Relaxed crystal structures

CuAl3O5 (P63/mmc), relaxed in r2SCAN:
{"group": "P6_3/mmc", "cell": {"a": 2.916, "c": 23.315}, "sites": [["Cu", "2a", 0, 0, 0], ["Al", "2b", 0, 0, 0.25], ["Al", "4f", "1/3", "2/3", 0.12], ["O", "2c", "1/3", "2/3", 0.25], ["O", "4e", 0, 0, 0.0797], ["O", "4f", "1/3", "2/3", 0.6623]]}

CuAl3O5 (Pmn21), relaxed in r2SCAN:
{"group": "Pmn2_1", "cell": {"a": 2.895, "b": 12.457, "c": 4.912}, "sites": [["Cu", "2a", 0, 0.5033, 0], ["O", "2a", 0, 0.354, -0.0059], ["O", "2a", 0, 0.6527, 0.0054], ["Al", "2a", 0, 0.2704, 0.3234], ["Al", "2a", 0, 0.722, 0.3422], ["O", "2a", 0, 0.1903, 0.6659], ["O", "2a", 0, 0.8001, 0.6618], ["Al", "2a", 0, 0.0505, 0.6812], ["O", "2a", 0, -0.0036, 0.3458]]}

CuAl3O5 (Cm), relaxed in r2SCAN:
{"group": "Cm", "cell": {"a": 4.927, "b": 8.532, "c": 12.418, "beta": 97.56}, "sites": [["Cu", "2a", 0.3333, 0, 0], ["Cu", "4b", 0.3225, 0.33, -0.003], ["O", "2a", 0.3882, 0, 0.1501], ["O", "4b", 0.3709, 0.3278, 0.1487], ["Al", "2a", 0.7445, 0, 0.2267], ["Al", "4b", 0.7312, 0.3375, 0.2268], ["O", "2a", 0.0923, 0, 0.2983], ["O", "4b", 0.0974, 0.3331, 0.3114], ["Al", "4b", 0.146, 0.3333, 0.4574], ["O", "2a", 0.8366, 0, 0.4998], ["O", "4b", 0.8219, 0.3383, 0.4998], ["Al", "2a", 0.187, 0, 0.5809], ["O", "2a", 0.5303, 0, 0.6871], ["O", "4b", 0.5686, 0.3461, 0.6871], ["Al", "2a", 0.9147, 0, 0.7691], ["Al", "4b", 0.9173, 0.3324, 0.7687], ["O", "2a", 0.2772, 0, 0.8514], ["O", "4b", 0.2746, 0.3333, 0.8441]]}

CuAl3O5 (P21/c), relaxed in r2SCAN:
{"group": "P2_1/a", "cell": {"a": 4.919, "b": 11.267, "c": 12.483, "beta": 97.54}, "sites": [["Cu", "4e", 0.2494, 0.0643, 0.5045], ["Cu", "4e", 0.7501, 0.1895, 0.5033], ["Al", "4e", 0.1172, 0.068, 0.0843], ["Al", "4e", 0.5753, 0.1775, 0.9624], ["Al", "4e", 0.8354, 0.0629, 0.2724], ["Al", "4e", 0.3411, 0.1894, 0.2744], ["Al", "4e", 0.6619, 0.0606, 0.7243], ["Al", "4e", 0.1549, 0.1846, 0.7363], ["O", "4e", 0.784, 0.0571, -0.0023], ["O", "4e", 0.2518, 0.1894, 0.0046], ["O", "4e", 0.4534, 0.0643, 0.1924], ["O", "4e", 0.9913, 0.1791, 0.1934], ["O", "4e", 0.2, 0.063, 0.3568], ["O", "4e", 0.6983, 0.1869, 0.3507], ["O", "4e", 0.0092, 0.0533, 0.8067], ["O", "4e", 0.5176, 0.187, 0.8155], ["O", "4e", 0.3026, 0.0641, 0.6545], ["O", "4e", 0.7987, 0.1906, 0.6558]]}

CuAl3O5 (P21/m), relaxed in r2SCAN:
{"group": "P2_1/m", "cell": {"a": 4.864, "b": 5.646, "c": 24.813, "beta": 90.19}, "sites": [["Al", "2e", 0.6795, 0.25, 0.0239], ["O", "2e", 0.3458, 0.25, 0.0527], ["O", "2e", 0.3462, 0.75, 0.0486], ["O", "4f", 0.8404, -0.0049, 0.0501], ["Al", "2e", 0.6865, 0.75, 0.0874], ["Al", "4f", 0.165, 0.0132, 0.0881], ["O", "2e", 0.0124, 0.25, 0.1325], ["O", "2e", 0.0341, 0.75, 0.1296], ["O", "4f", 0.4958, -0.0223, 0.1369], ["Al", "2e", 0.672, 0.25, 0.1555], ["Al", "2e", 0.3224, 0.75, 0.1804], ["O", "2e", 0.666, 0.25, 0.2293], ["O", "2e", 0.6379, 0.75, 0.2334], ["O", "4f", 0.1725, -0.0193, 0.2317], ["Al", "2e", 0.0039, 0.25, 0.266], ["Al", "2e", -0.0118, 0.75, 0.2729], ["Al", "4f", 0.4962, -0.0016, 0.2739], ["O", "2e", 0.3288, 0.25, 0.3091], ["O", "2e", 0.3267, 0.75, 0.3141], ["O", "4f", 0.8324, 0.0055, 0.3097], ["Cu", "2e", 0.3278, 0.25, 0.3851], ["Cu", "2e", 0.3295, 0.75, 0.3876], ["Cu", "4f", 0.8338, 0.0038, 0.3853], ["O", "2e", 0.3322, 0.25, 0.4605], ["O", "2e", 0.3328, 0.75, 0.4618], ["O", "4f", 0.833, -0.0008, 0.4606], ["Al", "2e", 0.0005, 0.25, 0.4996], ["Al", "2d", 0.5, 0, 0.5]]}

CuAl3O5 (P-1), relaxed in r2SCAN:
{"group": "P-1", "cell": {"a": 4.837, "b": 5.625, "c": 24.75, "alpha": 90.9, "beta": 90.17, "gamma": 90.18}, "sites": [["Al", "2i", 0.263, 0.8253, 0.013], ["O", "2i", 0.9293, 0.8539, 0.0488], ["O", "2i", 0.4471, 0.1016, 0.0437], ["O", "2i", 0.9157, 0.3294, 0.0483], ["O", "2i", 0.4179, 0.5901, 0.0491], ["Al", "2i", 0.7549, 0.0793, 0.092], ["Al", "2i", 0.2643, 0.3419, 0.0832], ["Al", "2i", 0.7496, 0.6039, 0.0838], ["O", "2i", 0.5978, 0.8438, 0.131], ["O", "2i", 0.0845, 0.1181, 0.1357], ["O", "2i", 0.6113, 0.3451, 0.1296], ["O", "2i", 0.0753, 0.5761, 0.1343], ["Al", "2i", 0.2571, 0.8447, 0.154], ["Al", "2i", 0.9058, 0.3561, 0.1791], ["O", "2i", 0.2498, 0.8547, 0.2281], ["O", "2i", 0.7564, 0.1251, 0.2305], ["O", "2i", 0.2221, 0.3574, 0.2322], ["O", "2i", 0.7566, 0.588, 0.2307], ["Al", "2i", 0.5877, 0.8588, 0.2652], ["Al", "2i", 0.0799, 0.1108, 0.2728], ["Al", "2i", 0.572, 0.3592, 0.2719], ["Al", "2i", 0.0802, 0.6079, 0.2732], ["O", "2i", 0.9127, 0.862, 0.3085], ["O", "2i", 0.4159, 0.1062, 0.309], ["O", "2i", 0.9105, 0.3619, 0.3133], ["O", "2i", 0.4167, 0.6171, 0.3091], ["Cu", "2i", 0.9117, 0.8678, 0.3847], ["Cu", "2i", 0.4173, 0.113, 0.3848], ["Cu", "2i", 0.9131, 0.3665, 0.3871], ["Cu", "2i", 0.418, 0.621, 0.3848], ["O", "2i", 0.9153, 0.8729, 0.4603], ["O", "2i", 0.4163, 0.1224, 0.4605], ["O", "2i", 0.9156, 0.3717, 0.4615], ["O", "2i", 0.4167, 0.6222, 0.4603], ["Al", "2i", 0.2501, 0.8753, 0.4996], ["Al", "2i", 0.2506, 0.3746, 0.5]]}

CuAl3O5 (C2/m), relaxed in r2SCAN:
{"group": "C2/m", "cell": {"a": 4.886, "b": 8.421, "c": 24.795, "beta": 90.03}, "sites": [["Al", "2a", 0, 0, 0], ["O", "4i", 0.2994, 0, 0.0469], ["O", "8j", 0.3441, 0.3438, 0.0518], ["Al", "4i", 0.6771, 0, 0.0926], ["Al", "8j", 0.6709, 0.3292, 0.0899], ["O", "4i", 0.0302, 0, 0.1335], ["O", "8j", 0.9912, 0.3451, 0.13], ["Al", "4i", 0.3276, 0, 0.1811], ["O", "4i", 0.6396, 0, 0.2305], ["O", "8j", 0.6784, 0.3449, 0.231], ["Al", "4i", -0.0037, 0, 0.2716], ["Al", "8j", 0.0014, 0.3316, 0.2715], ["O", "4i", 0.3331, 0, 0.3127], ["O", "8j", 0.3328, 0.3336, 0.3094], ["Cu", "4i", 0.333, 0, 0.3866], ["Cu", "8j", 0.3332, 0.3334, 0.3853], ["O", "4i", 0.3328, 0, 0.4612], ["O", "8j", 0.3333, 0.3332, 0.4606], ["Al", "2c", 0, 0, 0.5], ["Al", "4h", 0, 0.3331, 0.5]]}

CuAl3O5 (P-3m1), relaxed in r2SCAN:
{"group": "P-3m1", "cell": {"a": 5.638, "c": 24.835}, "sites": [["Al", "2d", "2/3", "1/3", 0.0232], ["O", "2d", "1/3", "2/3", 0.0504], ["O", "6i", 0.831, 0.169, 0.0502], ["Al", "6i", 0.1582, 0.8418, 0.0873], ["O", "2c", 0, 0, 0.1262], ["O", "6i", 0.4876, 0.5124, 0.1369], ["Al", "2d", "2/3", "1/3", 0.1568], ["Al", "2d", "1/3", "2/3", 0.1815], ["O", "2d", "2/3", "1/3", 0.2308], ["O", "6i", 0.1787, 0.8213, 0.2324], ["Al", "2c", 0, 0, 0.2636], ["Al", "6i", 0.5, 0.5, 0.2747], ["O", "2d", "1/3", "2/3", 0.3143], ["O", "6i", 0.8353, 0.1647, 0.3098], ["Cu", "2d", "1/3", "2/3", 0.3878], ["Cu", "6i", 0.836, 0.164, 0.3854], ["O", "2d", "1/3", "2/3", 0.4619], ["O", "6i", 0.8336, 0.1664, 0.4606], ["Al", "1b", 0, 0, 0.5], ["Al", "3f", 0.5, 0, 0.5]]}

CuAl3O5 (P21/m), relaxed in r2SCAN:
{"group": "P2_1/m", "cell": {"a": 41.895, "b": 2.89, "c": 5.745, "beta": 88.77}, "sites": [["Cu", "2e", 0.1942, 0.75, 0.1068], ["Cu", "2e", 0.1419, 0.25, 0.2188], ["Cu", "2e", 0.0854, 0.75, 0.3303], ["Cu", "2e", 0.0285, 0.25, 0.4435], ["Al", "2e", 0.1999, 0.25, 0.5977], ["Al", "2e", 0.1425, 0.75, 0.7156], ["Al", "2e", 0.0855, 0.25, 0.83], ["Al", "2e", 0.0285, 0.75, 0.9434], ["Al", "2e", 0.2718, 0.25, 0.8932], ["Al", "2e", 0.2544, 0.75, 0.3841], ["Al", "2e", 0.3222, 0.25, 0.3908], ["Al", "2e", 0.3395, 0.75, 0.8997], ["Al", "2e", 0.407, 0.75, 0.1353], ["Al", "2e", 0.3898, 0.25, 0.6247], ["Al", "2e", 0.4578, 0.75, 0.6274], ["Al", "2e", 0.4749, 0.25, 0.1377], ["O", "2e", 0.1871, 0.75, 0.7953], ["O", "2e", 0.1291, 0.25, 0.9134], ["O", "2e", 0.0721, 0.75, 0.0268], ["O", "2e", 0.0151, 0.25, 0.14], ["O", "2e", 0.2101, 0.75, 0.4024], ["O", "2e", 0.1555, 0.25, 0.5226], ["O", "2e", 0.0988, 0.75, 0.6339], ["O", "2e", 0.0419, 0.25, 0.7469], ["O", "2e", 0.2954, 0.75, 0.8789], ["O", "2e", 0.2551, 0.25, 0.1769], ["O", "2e", 0.2475, 0.25, 0.6375], ["O", "2e", 0.2986, 0.75, 0.4082], ["O", "2e", 0.3404, 0.25, 0.1099], ["O", "2e", 0.3439, 0.25, 0.6602], ["O", "2e", 0.4306, 0.25, 0.1226], ["O", "2e", 0.3887, 0.75, 0.4155], ["O", "2e", 0.3855, 0.75, 0.8652], ["O", "2e", 0.4342, 0.25, 0.6402], ["O", "2e", 0.4761, 0.75, 0.3471], ["O", "2e", 0.4791, 0.75, 0.8982]]}

CuAl3O5 (P21/m), relaxed in r2SCAN:
{"group": "P2_1/m", "cell": {"a": 5.758, "b": 2.892, "c": 20.977, "beta": 90.82}, "sites": [["Cu", "2e", 0.0542, 0.25, 0.0557], ["Cu", "2e", 0.835, 0.25, 0.84], ["Al", "2e", 0.115, 0.25, 0.72], ["Al", "2e", 0.3747, 0.25, 0.3146], ["Al", "2e", 0.4428, 0.25, 0.9431], ["Al", "2e", 0.6359, 0.25, 0.5502], ["Al", "2e", 0.6736, 0.25, 0.1714], ["Al", "2e", 0.8743, 0.25, 0.4153], ["O", "2e", 0.0919, 0.25, 0.2814], ["O", "2e", 0.1314, 0.25, 0.8085], ["O", "2e", 0.142, 0.25, 0.6319], ["O", "2e", 0.1542, 0.25, 0.4513], ["O", "2e", 0.3603, 0.25, 0.0305], ["O", "2e", 0.5234, 0.25, 0.8539], ["O", "2e", 0.6043, 0.25, 0.4587], ["O", "2e", 0.6122, 0.25, 0.6384], ["O", "2e", 0.6318, 0.25, 0.2663], ["O", "2e", 0.7498, 0.25, 0.0827]]}
